Relaxed point defects in Hf11N12 (P-1)

Each is one defect in a periodic cell, named by the atoms that it adds and removes. Nearby atoms may have rearranged, and its site needn't be the most stable one. Unless it was free, the lattice is the bulk crystal's, which may come from another functional.

Si in place of one N atom (Hf44N47Si), relaxed in r2SCAN:
92
Lattice="-1.597 7.9455 -6.7737 7.9668 1.5816 -6.7744 -0.0093 -3.2031 -13.5479" pbc="T T T"
N 6.304 6.316 -24.758
N 4.761 4.745 -22.592
Hf 6.398 3.159 -22.511
Hf 6.375 6.303 -22.498
N 6.399 0.009 -20.296
Hf 4.787 1.44 -20.328
N 3.25 3.116 -20.325
N 6.31 3.093 -20.346
Hf 4.773 4.754 -20.315
N 3.339 6.415 -20.292
N 6.3 6.391 -20.307
Hf -0.002 3.241 -18.174
Hf 6.412 3.183 -18.177
Hf 3.21 -0.048 -18.14
Hf 6.354 -0.044 -18.113
N 1.569 1.588 -18.063
N 4.779 1.581 -18.063
Hf 3.159 3.194 -18.125
Hf 3.133 6.326 -18.13
Hf 6.388 6.306 -18.115
N 4.771 -1.606 -17.952
N 4.773 4.757 -18.039
N 1.628 4.726 -17.88
Hf 1.575 -1.596 -15.876
N 3.198 0.033 -15.877
N -0.02 3.153 -15.917
N 6.362 3.171 -15.914
N -0.025 -0.005 -15.845
N 6.355 -0.027 -15.808
Hf 4.801 1.607 -15.753
N 3.177 3.157 -15.823
N -0.014 6.343 -15.755
N 3.171 6.339 -15.815
N 6.366 6.352 -15.821
Hf 4.732 7.954 -15.763
Hf 4.714 -1.636 -15.692
Hf 1.567 1.597 -15.735
Hf 1.559 4.713 -15.693
Hf 4.793 4.723 -15.747
N 1.66 1.557 -13.552
N 4.749 1.585 -13.574
Hf 6.353 6.2 -13.551
Si 2.007 -2.115 -13.543
Hf 0.06 0.038 -13.549
Hf 3.237 -0.033 -13.544
Hf 6.377 0.132 -13.548
Hf 3.182 3.18 -13.54
N 1.651 4.803 -13.513
N 4.687 4.804 -13.543
Hf -0.011 6.216 -13.525
Hf 3.163 6.463 -13.543
N 4.808 7.841 -13.55
Hf 1.568 1.602 -11.365
Hf 4.8 1.629 -11.378
Hf 1.604 7.98 -11.396
N -0.02 0.002 -11.25
N 6.359 -0.016 -11.275
N 3.177 3.175 -11.261
Hf 1.572 4.745 -11.332
Hf 4.798 4.725 -11.346
N 3.18 6.342 -11.275
N -0.016 6.359 -11.265
N 6.371 6.37 -11.283
Hf 4.733 7.958 -11.329
Hf 1.584 -1.597 -11.21
N 3.206 0.037 -11.234
N -0.005 3.175 -11.192
N 6.37 3.185 -11.191
N 1.618 7.909 -9.207
N 1.591 1.593 -9.064
N 4.776 1.585 -9.127
Hf -0.029 0.04 -8.965
Hf 3.199 0.023 -8.966
Hf 3.207 3.15 -8.97
N 1.573 4.771 -9.034
N 4.779 4.77 -9.048
Hf -0.002 6.407 -8.97
Hf 3.157 6.391 -8.975
Hf -0.029 3.14 -8.943
Hf 6.356 3.139 -8.935
N 0.082 -0.051 -6.777
N 3.11 -0.056 -6.797
Hf 7.811 1.53 -6.772
Hf 1.586 1.591 -6.792
N 0.07 3.223 -6.759
N 3.103 3.24 -6.776
Hf 1.594 4.901 -6.784
N -0.107 6.219 -6.797
Hf -0.031 0.037 -4.59
N 1.597 1.602 -4.553
Hf -0.028 3.168 -4.586
N -0.057 -0.021 -2.33
